Relaxed point defects in KTaO3 (Pm-3m)

Each is one defect in a periodic cell, named by the atoms that it adds and removes. Nearby atoms may have rearranged, and its site needn't be the most stable one. Unless it was free, the lattice is the bulk crystal's, which may come from another functional.

Ta in place of one O atom (K12O35Ta13, charge -1), loosely relaxed in r2SCAN:
60
Lattice="3.9903 7.9806 3.9903 3.9903 3.9903 -7.9806 -3.9903 7.9806 -3.9903" pbc="T T T"
Ta 0.001 12.157 -9.98
Ta 1.964 14.021 -9.973
K 0.016 7.998 -7.967
O -1.95 10.043 -7.982
O 1.976 10.005 -7.959
K 3.984 12.006 -7.971
O 2.02 14.017 -7.934
K 0.021 12.003 -7.511
Ta 2.031 6.037 -5.991
O 2.149 7.979 -5.99
O 5.833 7.979 -5.982
O 0.034 9.932 -5.95
Ta -1.985 9.998 -5.976
Ta 2.023 9.999 -5.971
O 3.994 10.022 -5.981
Ta 2.006 14.018 -5.974
O 3.986 13.996 -5.985
Ta 5.97 14.015 -5.987
O 1.984 15.979 -5.953
O 3.982 17.906 -5.996
O 2.016 11.976 -5.935
K -0.001 4.004 -3.992
O -2.023 6.034 -4.009
O 1.972 6.026 -3.95
K 0.01 7.991 -3.996
O -1.982 9.992 -4.018
O 2.016 9.967 -3.982
O 6 10.006 -4.006
K -0.007 11.979 -3.961
K 3.99 11.987 -3.994
O 2.016 13.976 -3.99
O 5.962 14.01 -4.04
K 3.992 8.002 -3.937
O 2.004 15.97 -2.055
O -1.982 4.004 -2.023
O 2.005 4.001 -1.961
Ta -1.984 6.001 -2.002
O 0.008 5.96 -1.99
Ta 1.964 6.025 -2.004
O -1.853 7.98 -1.978
O 1.988 7.985 -1.964
O 0.018 9.931 -2.012
O 3.967 9.947 -1.982
Ta 1.967 9.991 -1.985
Ta 5.959 9.993 -1.983
O 1.985 11.976 -2.001
O 5.83 11.988 -2.013
O -0.027 13.928 -2.041
O 3.966 13.934 -1.989
Ta 2.044 13.962 -2.005
O 3.996 6.02 -1.935
K -0.003 4.009 -0.046
O 1.963 5.986 0.013
K 3.981 7.995 -0.017
O 1.973 10.01 -0.013
K -0.018 11.992 -0.022
O 1.976 7.995 1.949
O 3.994 10.011 1.939
Ta 1.98 6.007 1.974
K 3.99 7.998 3.513

Ta in place of one O atom (K12O35Ta13, charge +4, atomic moments summing to 0.8 μB), loosely relaxed in r2SCAN:
60
Lattice="3.9903 7.9806 3.9903 3.9903 3.9903 -7.9806 -3.9903 7.9806 -3.9903" pbc="T T T"
O 0.009 10.33 -9.877
Ta -0.027 12.518 -9.425
O 1.426 13.687 -8.291
K -0.023 8.067 -8.001
O 2.009 10.024 -7.966
K 3.941 12 -8.002
K 0.011 11.757 -7.093
Ta 1.837 6.127 -6.162
O 3.952 14.002 -6.142
O 2.06 15.989 -6.06
O 2.084 7.986 -5.985
O 5.947 8.015 -6.005
Ta -2.047 9.91 -5.985
O 3.999 9.976 -5.972
O 5.939 12.007 -6.016
O 5.912 16.024 -6.022
O -0.032 5.948 -5.896
Ta 2.046 9.977 -5.927
Ta 5.957 10.055 -5.926
O 2.086 11.99 -5.9
O 0.017 13.988 -5.882
Ta 2.012 13.97 -5.857
O 0.008 9.822 -5.836
O 2.598 5.685 -4.337
O 5.944 14.046 -4.073
O 2.021 2.039 -3.993
K 0.062 4.017 -3.997
K -0.01 7.975 -3.971
K 4.011 7.974 -3.975
O -2.078 10.008 -4.02
O 2.04 9.974 -3.98
O 6.029 9.982 -4.006
K 4.006 11.986 -3.981
O 2.07 14.014 -4.005
K 0.029 11.986 -3.949
O 6.102 11.997 -2.181
O 0.002 6.044 -2.081
O -2.133 8.017 -2.143
O 2.028 7.962 -2.086
Ta -1.851 10.135 -2.118
O -0.025 13.96 -2.058
Ta -1.941 5.988 -1.957
O 0.03 9.92 -1.964
Ta 2.056 9.97 -2.015
O 4.04 10.011 -1.997
Ta 5.983 9.954 -1.978
O 1.978 11.964 -2.035
O 1.953 15.949 -2.027
O 1.912 4.021 -1.949
Ta 2.026 5.993 -1.865
Ta 1.93 13.931 -1.915
K -0.011 4.011 -0.038
O 1.948 6.025 -0.011
K 3.989 7.997 0
O 2.025 9.992 -0.045
K 0 12 -0.013
O 1.923 13.96 -0.008
Ta 1.967 10.015 1.898
O 3.953 9.994 1.945
K 3.96 7.984 3.72

Ta in place of one O atom (K12O35Ta13, charge +6, atomic moments summing to 0.7 μB), loosely relaxed in r2SCAN:
60
Lattice="3.9903 7.9806 3.9903 3.9903 3.9903 -7.9806 -3.9903 7.9806 -3.9903" pbc="T T T"
O 1.945 8.037 -9.982
O 0.011 10.312 -9.816
Ta 0.007 12.317 -9.475
O 1.322 13.62 -8.505
K -0.019 8.085 -7.991
O 1.999 10.085 -7.98
K 3.942 12.012 -7.973
K 3.998 15.976 -7.971
K -0.005 11.856 -7.056
Ta 1.732 6.127 -6.175
O 3.952 14.02 -6.11
O 2.058 7.975 -5.997
O 5.958 7.993 -5.986
Ta -2.066 9.909 -6.015
O 3.989 9.959 -5.956
O 5.918 11.999 -5.998
O 2.059 15.98 -6.031
O -0.059 5.985 -5.877
Ta 2.011 9.971 -5.917
Ta 5.91 10.041 -5.894
O 2.091 12.01 -5.89
O 0.03 14.031 -5.88
O 0.015 9.85 -5.839
Ta 2.027 13.957 -5.753
O 2.699 5.65 -4.545
O 5.985 14.031 -4.058
O 2.041 2.101 -4.005
K 0.05 4.019 -3.98
K 4 7.936 -3.979
K -0.008 7.982 -3.978
O -2.099 10.032 -4.02
O 2.046 9.978 -3.975
O 6.038 9.953 -3.98
K 4 11.971 -3.975
K 0.041 11.994 -3.94
O 2.083 14.016 -3.943
O -2.215 8.03 -2.288
O 6.214 12.02 -2.293
Ta -1.751 10.139 -2.164
O 0.017 6.083 -2.062
O 2.031 7.983 -2.07
Ta -1.883 5.923 -1.959
Ta 5.949 9.888 -1.996
O 0.058 9.953 -1.957
Ta 2.093 9.968 -2.009
O 4.055 10.047 -1.982
O 1.987 11.972 -2.02
O -0.04 13.952 -2.045
O 1.962 15.967 -2.027
O 1.894 4.077 -1.942
Ta 1.866 13.917 -1.878
Ta 2.03 6.014 -1.775
K -0.019 4.017 -0.02
O 1.954 6.035 0.043
K 3.982 8.003 0.027
O 2.024 9.993 -0.036
O 1.909 13.942 0.019
Ta 1.958 9.983 1.896
O 3.961 10.002 1.935
K 3.947 7.983 3.639

Ta in place of one K atom (K11O36Ta13, charge +4), loosely relaxed in r2SCAN:
60
Lattice="3.9903 7.9806 3.9903 3.9903 3.9903 -7.9806 -3.9903 7.9806 -3.9903" pbc="T T T"
O 0.042 9.97 -9.893
O 2.07 9.968 -7.976
K -0.011 11.95 -7.981
O 1.873 13.957 -8.032
O 3.975 5.649 -6.503
Ta 2.006 10.026 -6.053
O 4.004 13.984 -6.092
O 2.019 15.998 -6.082
O -1.918 7.966 -5.998
O 2.105 7.958 -6.024
O 0.026 9.951 -6.032
O 2.005 11.982 -6.017
O 0 13.963 -5.951
Ta 1.913 13.956 -5.994
O 0.045 5.967 -5.936
Ta 1.914 6.087 -5.853
O 5.932 7.993 -5.911
Ta -1.933 9.947 -5.876
O 4.04 10.033 -5.894
O 6.095 12.017 -5.773
O 2.103 5.949 -3.993
K 0.01 7.979 -3.977
K 3.983 7.995 -3.97
O -1.793 10.016 -3.974
O 1.969 9.959 -4.014
O 6.372 10.377 -3.997
K 0.023 11.983 -3.993
K 3.84 11.984 -3.996
Ta 7.095 12.303 -4.012
O 5.855 13.761 -3.999
O 2.034 13.996 -4.028
K 3.998 15.949 -3.994
O 6.135 12.004 -2.21
Ta 1.996 9.979 -2.098
O 4.051 10.013 -2.098
O -1.896 3.962 -1.968
O 1.944 3.956 -1.981
Ta -2.021 6.026 -2.037
O 0.034 5.988 -2.029
Ta 1.952 5.984 -1.956
O -1.926 7.965 -1.987
O 2.021 7.973 -2.007
Ta -1.954 9.905 -2
O 2.002 11.964 -1.999
O 0.018 13.991 -2.048
Ta 1.937 13.985 -2
Ta 5.978 9.917 -1.889
O 0.01 9.977 -1.936
O -0.017 1.624 -1.477
K 0.011 3.988 -0.013
O 1.987 6.029 0.039
K 0.009 7.983 -0.015
K 3.993 7.979 0.016
O 2.134 9.948 -0.011
O 5.9 10.008 0.009
K -0.012 12.006 -0.04
K 3.991 11.991 -0.023
O 1.961 13.971 0
Ta 1.887 10.081 1.829
Ta 1.976 5.904 1.949

Ta in place of one K atom (K11O36Ta13, charge +3, atomic moments summing to 0.8 μB), loosely relaxed in r2SCAN:
60
Lattice="3.9903 7.9806 3.9903 3.9903 3.9903 -7.9806 -3.9903 7.9806 -3.9903" pbc="T T T"
O 0.038 9.989 -9.914
O 2.058 9.967 -7.98
K -0.016 11.95 -7.98
O 1.897 13.96 -8.019
O 3.979 5.721 -6.367
O 4.009 13.975 -6.063
O 2.02 15.991 -6.064
O 0.046 5.97 -5.956
O -1.907 7.973 -6.013
O 2.087 7.975 -6.003
O 0.023 9.961 -6.023
Ta 1.975 10.016 -6.043
O 2.008 11.982 -6.012
Ta 1.939 13.946 -5.986
O 0.005 13.962 -5.958
Ta 1.937 6.083 -5.903
O 5.941 7.988 -5.92
Ta -1.996 9.941 -5.877
O 4.033 10.024 -5.912
O 6.102 11.994 -5.795
O 2.088 5.952 -4.006
K -0.001 7.983 -3.983
K 3.989 7.994 -3.973
O -1.822 10.022 -3.975
O 1.977 9.971 -4.008
O 6.308 10.268 -3.994
K 0.014 11.981 -3.991
K 3.894 11.993 -3.994
Ta 7.104 12.183 -4.011
O 5.954 13.848 -3.996
O 2.027 13.986 -4.023
K 3.998 15.952 -3.995
O 6.126 11.988 -2.203
Ta 1.982 9.982 -2.076
O 4.037 10.002 -2.079
O -1.918 3.977 -1.987
O 1.955 3.962 -1.989
Ta -2.017 6.033 -2.032
O 0.033 5.984 -2.028
Ta 1.963 5.98 -1.981
O -1.909 7.968 -1.97
O 2.017 7.973 -2.014
Ta -1.993 9.908 -2
O 2.006 11.97 -2.001
O 0.021 13.999 -2.032
Ta 1.945 13.99 -1.988
Ta 5.97 9.911 -1.896
O 0.009 9.982 -1.945
O -0.02 1.715 -1.614
K -0.002 3.991 -0.016
O 1.993 6.018 0.027
K 0.017 7.981 -0.007
K 3.987 7.975 0.016
O 2.109 9.951 -0.002
O 5.912 10.008 0.006
K -0.01 11.998 -0.033
K 3.997 11.988 -0.029
O 1.992 13.958 -0.001
Ta 1.965 5.906 1.943
Ta 1.922 10.074 1.873

One O vacancy (K26O77Ta26, charge +2), loosely relaxed in r2SCAN:
129
Lattice="11.9708 3.9903 0 0 11.9708 -3.9903 3.9903 0 11.9708" pbc="T T T"
O 0.005 6.001 -2
O 2.009 8 -1.994
O 5.98 7.993 -2
Ta 2.03 9.968 -1.997
O 3.993 10.035 -1.995
Ta 6.006 9.98 -1.998
O 7.987 9.988 -1.998
Ta 9.984 9.968 -1.998
O 1.905 12.03 -1.993
O 6.023 11.994 -1.997
O 9.986 11.991 -1.995
O 8.035 14.026 -1.994
Ta 10.062 13.957 -1.997
O 11.995 13.968 -1.995
O 6.005 2.001 0.009
K 3.991 3.999 -0.035
K 7.978 3.987 -0.036
O 1.987 5.976 0.003
O 5.965 5.985 0.007
K 3.972 7.99 -0.01
K 7.955 7.995 -0.021
K 11.961 8.002 -0.034
O 1.999 9.986 -0.001
O 5.985 9.975 -0.001
O 9.971 9.966 0
K 4.018 11.955 0.02
K 7.996 11.96 0.01
K 11.968 11.972 -0.001
O 9.983 13.975 -0.004
O 1.906 1.998 0.053
O 10.061 5.986 0.05
Ta 2.245 1.995 1.992
O 4.054 2.003 1.994
Ta 6.138 2 1.991
O 1.878 3.93 1.995
O 5.986 3.99 1.995
O 10.092 4.051 1.993
O 3.935 5.926 1.993
Ta 1.907 5.994 1.996
Ta 5.832 5.98 1.999
O 7.916 5.977 1.995
Ta 9.726 5.985 1.997
O 10.064 7.921 1.991
O 1.983 7.961 1.994
O 5.948 7.957 1.995
O 7.977 9.915 1.993
Ta 1.985 9.983 1.996
O 3.983 9.963 1.996
Ta 5.964 9.97 1.997
Ta 9.939 9.984 1.996
O 11.946 9.974 1.993
O 5.99 11.958 1.998
O 9.96 11.952 1.993
O 7.975 13.957 1.996
Ta 9.971 13.974 1.997
O 11.964 13.951 1.999
O 1.909 1.994 3.938
O 10.063 5.984 3.936
O 6.005 1.995 3.982
K 3.992 3.995 4.025
K 7.979 3.985 4.026
K 11.975 3.971 4.023
O 5.965 5.98 3.98
K 3.969 7.987 4.003
K 7.954 7.993 4.012
K 11.959 7.999 4.023
O 5.985 9.973 3.99
O 9.967 9.96 3.983
O 13.956 9.96 3.982
K 3.991 11.967 3.989
K 7.974 11.968 3.995
K 11.957 11.975 4.001
O 9.962 13.965 3.992
O 13.963 13.968 3.989
O 7.994 5.981 5.945
O 3.979 1.983 5.95
Ta 5.986 1.993 5.977
O 5.986 3.983 5.989
O 9.975 3.988 5.979
O 13.963 3.989 5.98
O 3.993 5.982 5.983
Ta 5.982 5.988 5.986
Ta 9.979 5.991 5.997
O 11.972 5.98 5.991
Ta 13.957 5.988 5.988
O 5.988 7.979 5.988
O 9.975 7.974 5.976
O 13.968 7.972 5.98
O 3.99 9.978 5.986
Ta 5.986 9.975 5.985
O 7.98 9.975 5.985
Ta 9.975 9.976 5.985
O 11.971 9.973 5.983
Ta 13.963 9.976 5.986
O 5.986 11.977 5.994
O 9.972 11.972 5.981
O 13.966 11.971 5.985
Ta 9.978 13.964 5.984
O 11.967 13.969 5.987
Ta 13.968 13.965 5.983
K 3.998 11.953 7.947
O 5.979 1.993 7.987
K 3.994 3.991 7.973
K 7.978 3.991 7.981
K 11.967 3.99 7.987
O 5.997 5.987 7.978
O 9.981 5.988 7.973
O 13.966 5.985 7.979
K 4.001 7.977 7.969
K 7.985 7.984 7.975
K 11.972 7.982 7.98
O 5.993 9.99 7.987
O 9.977 9.978 7.979
O 13.968 9.973 7.98
K 8.009 11.957 7.957
K 11.992 11.965 7.965
O 13.975 13.982 7.987
O 3.988 2 9.969
Ta 5.981 1.99 9.964
O 7.967 2 10.015
O 5.984 3.993 9.981
O 9.975 3.997 9.97
O 13.964 3.999 9.979
Ta 5.988 5.977 9.974
O 7.984 5.995 9.974
Ta 9.974 5.987 9.983
O 11.981 5.997 10.008
Ta 13.974 5.983 9.971
O 13.968 7.982 9.979
